Relaxed structures from a DFT study of a Si dangling bond (backed by two Si and one Ge, a model of the Pb1 centre) near the interface of SiO2 on Si0.5Ge0.5(001) strained to Si

They can include metastable forms and reference structures, such as a clean host or a free molecule. Learned potentials proposed many of the starting structures, and made any amorphous part.

A reaction's end (Ge44H7O69Si89, charge +1), relaxed in HSE06:
209
Lattice="10.8886 0 0 0 10.8886 0 0.5626 0.159 30.5215" pbc="T T T"
O 2.874 8.145 0.154
O 8.377 2.662 0.275
Si 4.404 4.148 0.634
Si 1.703 7.072 0.6
Si 3.942 9.307 0.641
Si 1.325 1.215 0.713
Si 7.285 1.533 0.773
Si 7.512 7.337 0.78
Si 9.146 9.095 0.757
Si 9.446 3.774 0.856
Si 2.813 5.393 1.881
Si 8.314 5.484 2.015
Ge 0.143 8.219 1.97
Ge 5.63 8.218 1.953
Si 2.808 10.854 2.016
Ge 5.717 2.787 2.051
Si 8.283 10.811 2.123
Ge 0.12 2.623 2.175
Ge 4.213 6.759 3.316
Ge 4.215 1.376 3.361
Si 1.545 4.075 3.397
Ge 9.718 6.782 3.436
Si 1.492 9.535 3.441
Si 7.019 4.147 3.478
Si 6.886 9.544 3.49
Ge 9.628 1.257 3.558
Si 2.882 8.165 4.748
Si 2.893 2.757 4.79
Ge 5.559 5.424 4.835
Si 8.312 8.184 4.795
Si 8.326 2.756 4.852
Ge 0.179 5.384 4.851
Ge 0.147 10.798 4.931
Ge 5.533 10.889 4.87
Ge 1.554 1.372 6.223
Ge 6.969 1.384 6.243
Si 4.197 4.076 6.237
Ge 1.576 6.804 6.215
Ge 6.98 6.814 6.221
Si 4.158 9.503 6.219
Si 9.667 4.058 6.254
Si 9.613 9.476 6.272
Ge 5.592 2.766 7.649
Si 2.874 5.412 7.641
Si 8.306 5.397 7.615
Ge 0.155 8.161 7.634
Ge 5.582 8.205 7.627
Si 2.844 10.844 7.625
Si 8.292 10.856 7.639
Ge 0.164 2.734 7.658
Ge 4.186 1.353 9.007
Si 1.552 4.071 9.046
Ge 9.653 6.76 9.022
Si 1.514 9.519 9.041
Si 6.953 9.54 9.045
Ge 9.637 1.341 9.057
Si 6.991 4.086 9.053
Ge 4.207 6.803 9.053
Si 2.892 2.738 10.435
Ge 11.039 5.376 10.44
Si 2.858 8.203 10.443
Si 8.304 8.164 10.382
Ge 5.558 10.886 10.436
Si 8.31 2.747 10.463
Ge 5.606 5.409 10.46
Ge 11.026 10.835 10.466
Ge 1.567 1.348 11.84
Ge 1.544 6.771 11.835
Si 9.597 9.474 11.806
Si 4.17 9.572 11.84
Ge 6.921 1.393 11.867
Si 4.223 4.065 11.854
Si 9.669 4.061 11.866
Ge 7.01 6.808 11.851
Ge 11.078 2.728 13.244
Si 2.914 5.404 13.242
Ge 10.962 8.112 13.194
Ge 5.59 8.245 13.174
Si 8.227 10.795 13.167
Si 8.346 5.407 13.261
Si 2.866 10.879 13.308
Ge 5.559 2.783 13.356
Ge 9.625 1.242 14.486
Si 1.462 9.438 14.541
Si 1.6 4.066 14.642
Ge 4.262 6.863 14.599
Si 7.023 4.141 14.709
Ge 9.637 6.771 14.735
Si 6.914 9.527 14.656
Ge 4.171 1.385 14.809
Si 10.944 10.71 15.847
Si 8.357 2.639 15.932
Si 2.8 8.165 15.96
Ge 11.138 5.397 16.064
Ge 5.813 5.705 16.074
Si 8.266 8.222 16.063
Si 3.021 2.977 16.209
Ge 5.603 10.859 16.16
O 1.097 0.832 16.608
Si 10.117 3.566 17.152
Si 4.229 4.607 17.313
Si 9.442 9.739 17.337
Si 7.314 1.126 17.376
Si 1.838 6.573 17.384
Si 3.967 9.592 17.366
Si 0.826 1.971 17.717
O 2.305 2.639 17.704
Ge 6.895 7.197 17.743
O 3.077 5.628 17.894
O 8.418 10.915 17.887
H 3.063 10.551 18.056
O 5.067 4.023 18.605
H 9.773 3.951 18.568
O 6.833 1.993 18.701
O 1.117 7.183 18.71
O 10.015 8.954 18.66
Si 5.319 8.563 18.916
H 8.474 3.98 18.968
O 11.203 1.245 19.061
Si 6.271 3.329 19.364
O 7.662 4.397 19.383
Si 10.672 7.697 19.439
O 9.597 6.45 19.497
Si 8.012 6.158 19.66
O 5.936 9.858 19.73
O 4.786 7.535 20.081
Si 10.945 1.273 20.653
O 5.862 3.136 20.878
O 11.077 8.182 20.918
O 9.356 1.228 21.022
O 0.699 2.648 21.166
O 7.685 6.253 21.23
Si 5.657 10.432 21.226
O 4.674 0.823 21.258
O 0.725 10.814 21.259
O 3.281 3.006 21.512
Si 4.58 7.704 21.686
Si 4.722 2.361 21.752
O 7.063 10.922 21.817
O 1.612 5 21.92
Si 10.956 9.472 21.889
O 3.061 7.296 22.028
Si 8.613 0.278 22.123
Si 1.805 3.384 22.077
O 4.943 9.241 22.063
O 9.372 9.739 22.108
O 5.551 6.734 22.527
Si 7.019 6.112 22.725
Si 2.345 6.103 22.853
O 6.971 4.557 23.166
O 5.233 2.525 23.269
O 0.793 9.185 23.285
O 8.739 0.96 23.566
O 1.548 2.836 23.565
O 3.485 5.27 23.638
O 1.347 6.723 23.945
O 7.79 6.955 23.858
Si 6.205 3.494 24.135
H 1.959 3.249 24.329
Si 0.688 8.098 24.475
O 10.048 7.789 24.801
Si 8.101 1.203 25.024
O 7.214 2.556 24.961
O 5.322 4.34 25.185
Si 3.914 5.119 25.18
Si 8.62 7.228 25.229
O 7.198 10.802 25.438
O 2.73 4.211 25.815
O 1.412 8.666 25.775
O 4.055 6.566 25.855
O 9.335 1.444 26.03
O 8.763 5.824 26.03
O 7.951 8.364 26.17
O 5.442 8.826 26.22
Si 6.882 9.555 26.435
H 2.863 10.631 26.42
O 0.782 2.666 26.678
Si 4.556 7.663 26.939
Si 2.171 9.458 26.962
Si 2.051 3.554 27.13
Si 10.175 2.23 27.159
O 9.388 3.614 27.49
Si 9.005 5.193 27.505
O 3.264 8.404 27.571
O 3.164 2.627 27.833
O 5.333 4.161 27.932
O 6.915 10.175 27.933
O 5.43 6.841 28.034
O 1.642 4.756 28.112
O 1.096 9.949 28.067
O 10.221 6.032 28.198
O 5.409 1.464 28.28
O 7.634 5.373 28.333
O 10.357 1.175 28.378
Si 4.603 2.838 28.533
Si 6.053 5.458 28.609
Si 6.175 0.235 29.017
Si 0.605 5.528 29.073
Si 11.024 10.757 29.085
O 9.919 9.738 29.701
O 1.435 6.709 29.797
O 5.114 10.22 29.842
H 7.78 7.257 29.873
O 7.267 0.908 29.988
O 4.427 3.158 30.11
O 10.91 4.48 30.14
H 2.493 2.25 30.236
O 5.784 5.386 30.211
O 0.953 0.327 30.394

A reaction's end (Ge44H7O69Si89, charge +1), relaxed in HSE06:
209
Lattice="10.8886 0 0 0 10.8886 0 0.5626 0.159 30.5215" pbc="T T T"
O 2.85 8.15 0.151
O 8.35 2.667 0.271
Si 4.394 4.141 0.633
Si 1.68 7.074 0.591
Si 3.918 9.312 0.632
Si 1.308 1.221 0.705
Si 9.129 9.101 0.75
Si 7.265 1.534 0.771
Si 9.422 3.779 0.846
Si 7.492 7.344 0.77
Si 2.794 5.392 1.868
Ge 5.607 8.223 1.943
Si 8.29 5.49 2.006
Ge 0.123 8.222 1.965
Si 2.787 10.86 2.01
Ge 5.7 2.786 2.057
Si 8.264 10.814 2.12
Ge 0.093 2.625 2.166
Ge 4.188 6.763 3.305
Ge 4.191 1.379 3.358
Si 1.519 4.079 3.385
Ge 9.692 6.788 3.428
Si 1.469 9.543 3.434
Si 6.997 4.155 3.474
Si 6.86 9.548 3.482
Ge 9.604 1.264 3.555
Si 2.857 8.171 4.739
Si 2.866 2.763 4.782
Si 8.301 2.763 4.847
Ge 0.151 5.388 4.841
Ge 5.533 5.431 4.828
Si 8.285 8.189 4.787
Ge 0.123 10.803 4.925
Ge 5.507 10.892 4.864
Ge 1.527 1.381 6.216
Ge 6.941 1.391 6.234
Si 4.168 4.083 6.228
Si 9.636 4.07 6.248
Ge 1.547 6.81 6.202
Ge 6.951 6.822 6.215
Si 4.13 9.509 6.212
Si 9.584 9.483 6.264
Ge 11.02 2.743 7.648
Ge 5.563 2.773 7.639
Si 2.844 5.419 7.63
Si 8.272 5.407 7.613
Ge 5.552 8.213 7.621
Ge 11.014 8.165 7.622
Si 2.817 10.852 7.619
Si 8.262 10.863 7.63
Ge 4.162 1.36 9
Ge 9.603 1.353 9.045
Si 1.517 4.081 9.034
Si 6.951 4.095 9.049
Ge 4.174 6.811 9.043
Ge 9.622 6.773 9.018
Si 1.482 9.526 9.028
Si 6.923 9.55 9.038
Si 2.854 2.746 10.418
Ge 11.008 5.386 10.432
Si 2.825 8.214 10.431
Si 8.272 8.179 10.379
Ge 10.992 10.844 10.448
Ge 5.531 10.893 10.435
Si 8.273 2.752 10.454
Ge 5.562 5.418 10.457
Ge 1.541 1.346 11.822
Si 4.161 4.075 11.848
Si 9.631 4.069 11.85
Ge 1.504 6.79 11.825
Ge 6.977 6.816 11.836
Si 9.563 9.505 11.802
Si 4.138 9.577 11.831
Ge 6.884 1.409 11.869
Ge 11.047 2.728 13.217
Si 2.864 5.431 13.245
Si 8.308 5.409 13.243
Ge 10.931 8.143 13.181
Ge 5.557 8.248 13.161
Si 8.189 10.815 13.181
Ge 5.495 2.791 13.338
Si 2.837 10.884 13.304
Ge 9.641 1.241 14.507
Si 1.439 9.447 14.545
Si 1.553 4.045 14.641
Ge 4.244 6.859 14.596
Si 6.875 9.529 14.65
Si 6.946 4.165 14.672
Ge 9.581 6.807 14.695
Ge 4.132 1.388 14.812
Si 8.233 2.639 15.9
Si 2.798 8.177 15.949
Si 10.922 10.684 15.89
Ge 11.092 5.477 16.049
Ge 5.788 5.718 16.082
Si 8.198 8.205 16.057
Si 2.988 2.99 16.211
Ge 5.575 10.863 16.154
O 1.054 0.769 16.722
Si 10.123 3.514 16.796
Si 4.235 4.585 17.327
Si 9.39 9.693 17.331
Si 7.277 1.103 17.41
Si 1.858 6.587 17.383
Si 3.973 9.578 17.377
Si 0.769 1.991 17.736
O 2.235 2.674 17.691
Ge 6.926 7.133 17.774
O 3.067 5.613 17.885
O 8.4 10.898 17.871
H 3.064 10.527 18.073
O 5.069 3.966 18.576
O 9.954 8.893 18.642
O 6.79 1.955 18.7
O 1.107 7.209 18.672
Si 5.341 8.526 18.904
O 11.074 1.423 19.104
H 1.188 4.361 19.231
Si 6.355 3.372 19.348
O 7.648 4.377 19.32
O 9.618 6.335 19.399
Si 10.621 7.625 19.405
H 0.503 4.481 19.497
Si 8.042 5.944 19.616
O 5.942 9.82 19.732
O 4.75 7.503 20.038
Si 10.876 1.253 20.7
O 5.863 3.123 20.845
O 11.009 8.091 20.893
O 9.294 1.184 21.062
O 0.651 10.727 21.138
O 4.669 0.801 21.24
O 7.758 6.228 21.193
Si 5.625 10.394 21.225
O 0.676 2.533 21.353
O 3.275 2.975 21.496
Si 4.564 7.652 21.649
Si 4.737 2.35 21.713
Si 10.906 9.403 21.835
O 7.017 10.853 21.872
O 1.581 4.911 22.029
O 3.054 7.207 21.992
O 4.877 9.2 22.029
Si 8.571 0.208 22.149
O 9.329 9.671 22.092
Si 1.832 3.299 22.168
O 5.581 6.708 22.46
Si 7.057 6.095 22.664
Si 2.348 6.054 22.881
O 6.99 4.549 23.142
O 5.241 2.521 23.237
O 0.776 9.148 23.221
O 8.748 0.867 23.596
O 1.698 2.734 23.665
O 3.515 5.255 23.657
O 7.803 6.946 23.819
O 1.377 6.723 23.971
Si 6.221 3.483 24.099
H 2.101 3.194 24.407
Si 0.69 8.103 24.45
O 10.056 7.783 24.799
O 7.235 2.544 24.921
Si 8.097 1.183 25.031
O 5.353 4.314 25.18
Si 3.95 5.097 25.194
Si 8.615 7.224 25.196
O 7.168 10.809 25.47
O 1.412 8.729 25.726
O 2.763 4.198 25.841
O 4.082 6.545 25.869
O 9.328 1.436 26.04
O 8.751 5.825 26.012
O 7.936 8.358 26.139
O 5.426 8.824 26.243
Si 6.872 9.543 26.442
H 2.882 10.647 26.456
O 0.776 2.674 26.684
Si 2.163 9.468 26.949
Si 4.541 7.656 26.951
Si 2.049 3.552 27.141
Si 10.167 2.235 27.157
O 9.375 3.618 27.483
Si 8.989 5.197 27.487
O 3.229 8.384 27.556
O 3.147 2.616 27.859
O 5.313 4.162 27.936
O 6.914 10.15 27.95
O 1.634 4.759 28.116
O 5.406 6.846 28.065
O 1.074 9.945 28.05
O 10.205 6.034 28.185
O 5.408 1.46 28.269
O 7.619 5.377 28.319
O 10.352 1.187 28.385
Si 4.596 2.829 28.533
Si 6.04 5.457 28.611
Si 6.164 0.227 29.011
Si 0.586 5.531 29.064
Si 11.016 10.76 29.075
O 9.907 9.748 29.699
O 1.407 6.715 29.794
O 5.089 10.225 29.835
H 7.76 7.263 29.864
O 7.246 0.902 29.994
O 4.433 3.139 30.115
O 10.887 4.486 30.134
H 2.473 2.272 30.242
O 5.785 5.373 30.217
O 0.957 0.32 30.381
